Relaxed structures from a DFT study of CCHCHC adsorbed on Ru(0001) precovered with 2.0 CN per nm²

They can include metastable forms and reference structures, such as a clean host or a free molecule. Learned potentials proposed many of the starting structures, and made any amorphous part.

A slab (C6H2N2Ru64), relaxed in rev-vdW-DF2 with the first 32 atoms held:
74
Lattice="10.8425 0 0 -5.4212 9.3898 0 0 0 22.5" pbc="T T F"
Ru 0 1.565 6
Ru 2.711 1.565 6
Ru 5.421 1.565 6
Ru 8.132 1.565 6
Ru -1.355 3.912 6
Ru 1.355 3.912 6
Ru 4.066 3.912 6
Ru 6.777 3.912 6
Ru -2.711 6.26 6
Ru 0 6.26 6
Ru 2.711 6.26 6
Ru 5.421 6.26 6
Ru -4.066 8.607 6
Ru -1.355 8.607 6
Ru 1.355 8.607 6
Ru 4.066 8.607 6
Ru 1.355 0.783 8.138
Ru 4.066 0.783 8.138
Ru 6.777 0.783 8.138
Ru 9.487 0.783 8.138
Ru 0 3.13 8.138
Ru 2.711 3.13 8.138
Ru 5.421 3.13 8.138
Ru 8.132 3.13 8.138
Ru -1.355 5.477 8.138
Ru 1.355 5.477 8.138
Ru 4.066 5.477 8.138
Ru 6.777 5.477 8.138
Ru -2.711 7.825 8.138
Ru 0 7.825 8.138
Ru 2.711 7.825 8.138
Ru 5.421 7.825 8.138
Ru 8.131 1.556 10.247
Ru 4.069 8.57 10.231
Ru 0.007 1.558 10.256
Ru 2.702 1.56 10.281
Ru 5.439 1.557 10.272
Ru -1.353 3.925 10.271
Ru 1.365 3.903 10.281
Ru 4.074 3.921 10.253
Ru 6.776 3.91 10.283
Ru 2.71 6.247 10.277
Ru 5.433 6.246 10.271
Ru -2.703 6.255 10.28
Ru 0 6.268 10.258
Ru -4.068 8.609 10.278
Ru -1.354 8.617 10.27
Ru 1.366 8.62 10.264
Ru 4.07 0.761 12.333
Ru 6.812 5.495 12.329
Ru 2.742 7.809 12.314
Ru 5.42 7.783 12.325
Ru -2.746 7.854 12.326
Ru 9.487 0.689 12.363
Ru 1.374 0.763 12.428
Ru 6.764 0.784 12.428
Ru -0.007 3.143 12.356
Ru 2.735 3.107 12.352
Ru 5.405 3.113 12.361
Ru 8.143 3.179 12.377
Ru -1.35 5.48 12.365
Ru 1.329 5.462 12.354
Ru 4.073 5.541 12.383
Ru 0.013 7.91 12.38
C -0.032 1.499 13.658
C 8.166 1.533 13.652
C 4.071 4.191 13.814
C 0 6.587 13.825
N 4.039 3.04 14.27
N 0.007 5.472 14.341
C -0.612 2.449 14.536
C 8.765 2.472 14.538
H -0.044 3.032 15.266
H 8.217 3.026 15.306

A slab (C6H2N2Ru64), relaxed in rev-vdW-DF2 with the first 32 atoms held:
74
Lattice="10.8425 0 0 -5.4212 9.3898 0 0 0 22.5" pbc="T T F"
Ru 0 1.565 6
Ru 2.711 1.565 6
Ru 5.421 1.565 6
Ru 8.132 1.565 6
Ru -1.355 3.912 6
Ru 1.355 3.912 6
Ru 4.066 3.912 6
Ru 6.777 3.912 6
Ru -2.711 6.26 6
Ru 0 6.26 6
Ru 2.711 6.26 6
Ru 5.421 6.26 6
Ru -4.066 8.607 6
Ru -1.355 8.607 6
Ru 1.355 8.607 6
Ru 4.066 8.607 6
Ru 1.355 0.783 8.138
Ru 4.066 0.783 8.138
Ru 6.777 0.783 8.138
Ru 9.487 0.783 8.138
Ru 0 3.13 8.138
Ru 2.711 3.13 8.138
Ru 5.421 3.13 8.138
Ru 8.132 3.13 8.138
Ru -1.355 5.477 8.138
Ru 1.355 5.477 8.138
Ru 4.066 5.477 8.138
Ru 6.777 5.477 8.138
Ru -2.711 7.825 8.138
Ru 0 7.825 8.138
Ru 2.711 7.825 8.138
Ru 5.421 7.825 8.138
Ru -0.002 6.226 10.233
Ru 0.001 1.569 10.27
Ru 2.713 1.56 10.276
Ru 5.429 1.58 10.276
Ru 8.142 1.56 10.273
Ru -1.357 3.898 10.271
Ru 1.365 3.904 10.253
Ru 4.069 3.912 10.271
Ru 6.792 3.911 10.275
Ru -2.709 6.266 10.274
Ru 2.708 6.268 10.267
Ru 5.429 6.267 10.252
Ru -4.053 8.605 10.289
Ru -1.35 8.593 10.257
Ru 1.363 8.592 10.253
Ru 4.062 8.606 10.278
Ru 1.322 0.773 12.329
Ru 9.504 0.785 12.326
Ru 2.726 3.092 12.349
Ru 5.424 3.143 12.325
Ru 8.148 3.112 12.322
Ru -1.383 5.446 12.315
Ru 4.068 5.48 12.339
Ru 4.09 0.828 12.366
Ru 6.774 0.847 12.377
Ru -0.031 3.096 12.367
Ru 1.355 5.471 12.373
Ru 6.812 5.461 12.37
Ru 0.003 7.749 12.374
Ru -2.701 7.838 12.424
Ru 2.695 7.841 12.424
Ru 5.423 7.869 12.397
C -1.317 8.591 13.663
C 1.318 8.602 13.665
C 1.358 4.102 13.798
C 5.436 6.489 13.806
N 1.398 2.947 14.246
N 5.412 5.325 14.232
C 4.682 0.174 14.528
C 6.151 0.174 14.534
H 4.118 0.726 15.286
H 6.707 0.719 15.303

A slab (C6H2N2Ru64), relaxed in rev-vdW-DF2 with the first 32 atoms held:
74
Lattice="10.8425 0 0 -5.4212 9.3898 0 0 0 22.5" pbc="T T F"
Ru 0 1.565 6
Ru 2.711 1.565 6
Ru 5.421 1.565 6
Ru 8.132 1.565 6
Ru -1.355 3.912 6
Ru 1.355 3.912 6
Ru 4.066 3.912 6
Ru 6.777 3.912 6
Ru -2.711 6.26 6
Ru 0 6.26 6
Ru 2.711 6.26 6
Ru 5.421 6.26 6
Ru -4.066 8.607 6
Ru -1.355 8.607 6
Ru 1.355 8.607 6
Ru 4.066 8.607 6
Ru 1.355 0.783 8.138
Ru 4.066 0.783 8.138
Ru 6.777 0.783 8.138
Ru 9.487 0.783 8.138
Ru 0 3.13 8.138
Ru 2.711 3.13 8.138
Ru 5.421 3.13 8.138
Ru 8.132 3.13 8.138
Ru -1.355 5.477 8.138
Ru 1.355 5.477 8.138
Ru 4.066 5.477 8.138
Ru 6.777 5.477 8.138
Ru -2.711 7.825 8.138
Ru 0 7.825 8.138
Ru 2.711 7.825 8.138
Ru 5.421 7.825 8.138
Ru 8.133 1.553 10.248
Ru 4.066 8.575 10.234
Ru 0.006 1.553 10.253
Ru 2.707 1.56 10.287
Ru 5.436 1.56 10.289
Ru -1.349 3.929 10.263
Ru 1.367 3.903 10.275
Ru 4.067 3.916 10.273
Ru 6.781 3.908 10.276
Ru 2.707 6.24 10.282
Ru 5.432 6.248 10.26
Ru -2.703 6.258 10.281
Ru 0.007 6.264 10.26
Ru -4.064 8.612 10.271
Ru -1.353 8.615 10.263
Ru 1.362 8.621 10.269
Ru 4.07 0.781 12.335
Ru 2.737 3.119 12.327
Ru 5.392 3.115 12.331
Ru 2.714 7.813 12.306
Ru -2.709 7.876 12.324
Ru 9.495 0.694 12.361
Ru 1.373 0.767 12.434
Ru 6.746 0.782 12.441
Ru -0.006 3.144 12.355
Ru 8.159 3.166 12.368
Ru 1.356 5.437 12.368
Ru 4.049 5.436 12.359
Ru 6.799 5.439 12.354
Ru -1.345 5.482 12.357
Ru 5.422 7.814 12.381
Ru 0.007 7.908 12.379
C 8.163 1.534 13.644
C -0.03 1.514 13.663
C 5.427 6.434 13.799
C 0.02 6.578 13.817
N 5.437 5.281 14.254
N 0.021 5.47 14.346
C -0.622 2.464 14.535
C 8.755 2.482 14.528
H 8.199 3.04 15.288
H -0.062 3.051 15.268

A slab (C6H2N2Ru64), relaxed in rev-vdW-DF2 with the first 32 atoms held:
74
Lattice="10.8425 0 0 -5.4212 9.3898 0 0 0 22.5" pbc="T T F"
Ru 0 1.565 6
Ru 2.711 1.565 6
Ru 5.421 1.565 6
Ru 8.132 1.565 6
Ru -1.355 3.912 6
Ru 1.355 3.912 6
Ru 4.066 3.912 6
Ru 6.777 3.912 6
Ru -2.711 6.26 6
Ru 0 6.26 6
Ru 2.711 6.26 6
Ru 5.421 6.26 6
Ru -4.066 8.607 6
Ru -1.355 8.607 6
Ru 1.355 8.607 6
Ru 4.066 8.607 6
Ru 1.355 0.783 8.138
Ru 4.066 0.783 8.138
Ru 6.777 0.783 8.138
Ru 9.487 0.783 8.138
Ru 0 3.13 8.138
Ru 2.711 3.13 8.138
Ru 5.421 3.13 8.138
Ru 8.132 3.13 8.138
Ru -1.355 5.477 8.138
Ru 1.355 5.477 8.138
Ru 4.066 5.477 8.138
Ru 6.777 5.477 8.138
Ru -2.711 7.825 8.138
Ru 0 7.825 8.138
Ru 2.711 7.825 8.138
Ru 5.421 7.825 8.138
Ru 0.003 1.572 10.248
Ru 0.003 6.217 10.236
Ru -2.686 6.276 10.25
Ru 2.71 1.56 10.284
Ru 5.428 1.566 10.27
Ru 8.137 1.562 10.279
Ru -1.36 3.903 10.269
Ru 1.369 3.9 10.273
Ru 4.073 3.912 10.264
Ru 6.788 3.911 10.277
Ru 2.703 6.27 10.278
Ru 5.428 6.269 10.287
Ru -4.046 8.592 10.28
Ru -1.359 8.6 10.251
Ru 1.373 8.599 10.254
Ru 4.057 8.598 10.283
Ru 2.724 3.135 12.325
Ru 5.394 3.145 12.346
Ru 8.132 3.123 12.329
Ru -1.351 5.443 12.32
Ru 1.33 5.446 12.323
Ru 5.417 7.832 12.344
Ru 1.334 0.76 12.353
Ru 4.072 0.82 12.362
Ru 6.769 0.839 12.372
Ru 9.504 0.768 12.354
Ru -0.005 3.196 12.392
Ru 4.03 5.473 12.357
Ru 6.815 5.508 12.383
Ru -0.005 7.744 12.367
Ru -2.716 7.822 12.429
Ru 2.719 7.825 12.43
C -1.316 8.575 13.662
C 1.316 8.577 13.653
C 0.006 1.836 13.815
C 5.659 4.846 13.845
N -0.005 0.682 14.266
N 4.672 4.248 14.275
C 4.686 0.156 14.524
C 6.157 0.156 14.522
H 4.127 0.714 15.283
H 6.718 0.7 15.288

A slab (C6H2N2Ru64), relaxed in rev-vdW-DF2 with the first 32 atoms held:
74
Lattice="10.8425 0 0 -5.4212 9.3898 0 0 0 22.5" pbc="T T F"
Ru 0 1.565 6
Ru 2.711 1.565 6
Ru 5.421 1.565 6
Ru 8.132 1.565 6
Ru -1.355 3.912 6
Ru 1.355 3.912 6
Ru 4.066 3.912 6
Ru 6.777 3.912 6
Ru -2.711 6.26 6
Ru 0 6.26 6
Ru 2.711 6.26 6
Ru 5.421 6.26 6
Ru -4.066 8.607 6
Ru -1.355 8.607 6
Ru 1.355 8.607 6
Ru 4.066 8.607 6
Ru 1.355 0.783 8.138
Ru 4.066 0.783 8.138
Ru 6.777 0.783 8.138
Ru 9.487 0.783 8.138
Ru 0 3.13 8.138
Ru 2.711 3.13 8.138
Ru 5.421 3.13 8.138
Ru 8.132 3.13 8.138
Ru -1.355 5.477 8.138
Ru 1.355 5.477 8.138
Ru 4.066 5.477 8.138
Ru 6.777 5.477 8.138
Ru -2.711 7.825 8.138
Ru 0 7.825 8.138
Ru 2.711 7.825 8.138
Ru 5.421 7.825 8.138
Ru 6.785 3.919 10.248
Ru 0.006 6.227 10.245
Ru -1.356 8.597 10.246
Ru 0.003 1.567 10.273
Ru 2.71 1.563 10.289
Ru 5.427 1.581 10.267
Ru 8.148 1.555 10.275
Ru -1.354 3.894 10.272
Ru 1.356 3.897 10.276
Ru 4.068 3.9 10.263
Ru -2.697 6.272 10.262
Ru 2.711 6.269 10.258
Ru 5.431 6.276 10.26
Ru -4.046 8.602 10.277
Ru 1.37 8.6 10.255
Ru 4.053 8.604 10.294
Ru 1.322 0.79 12.327
Ru 9.531 0.791 12.341
Ru -0.017 3.113 12.323
Ru 2.71 3.107 12.335
Ru 5.44 3.136 12.344
Ru -1.317 5.448 12.313
Ru 4.091 5.467 12.32
Ru 5.463 7.852 12.334
Ru 4.078 0.837 12.378
Ru 6.772 0.802 12.356
Ru 8.14 3.101 12.37
Ru 1.329 5.402 12.364
Ru 6.789 5.554 12.365
Ru -2.753 7.824 12.437
Ru -0.019 7.758 12.368
Ru 2.723 7.852 12.583
C -1.363 8.581 13.647
C 1.241 8.636 13.682
C 6.8 4.241 13.818
C 2.825 6.307 13.798
N 2.637 5.165 14.244
N 6.75 3.131 14.34
C 4.604 0.147 14.551
C 6.062 0.15 14.585
H 4.021 0.69 15.3
H 6.614 0.742 15.319
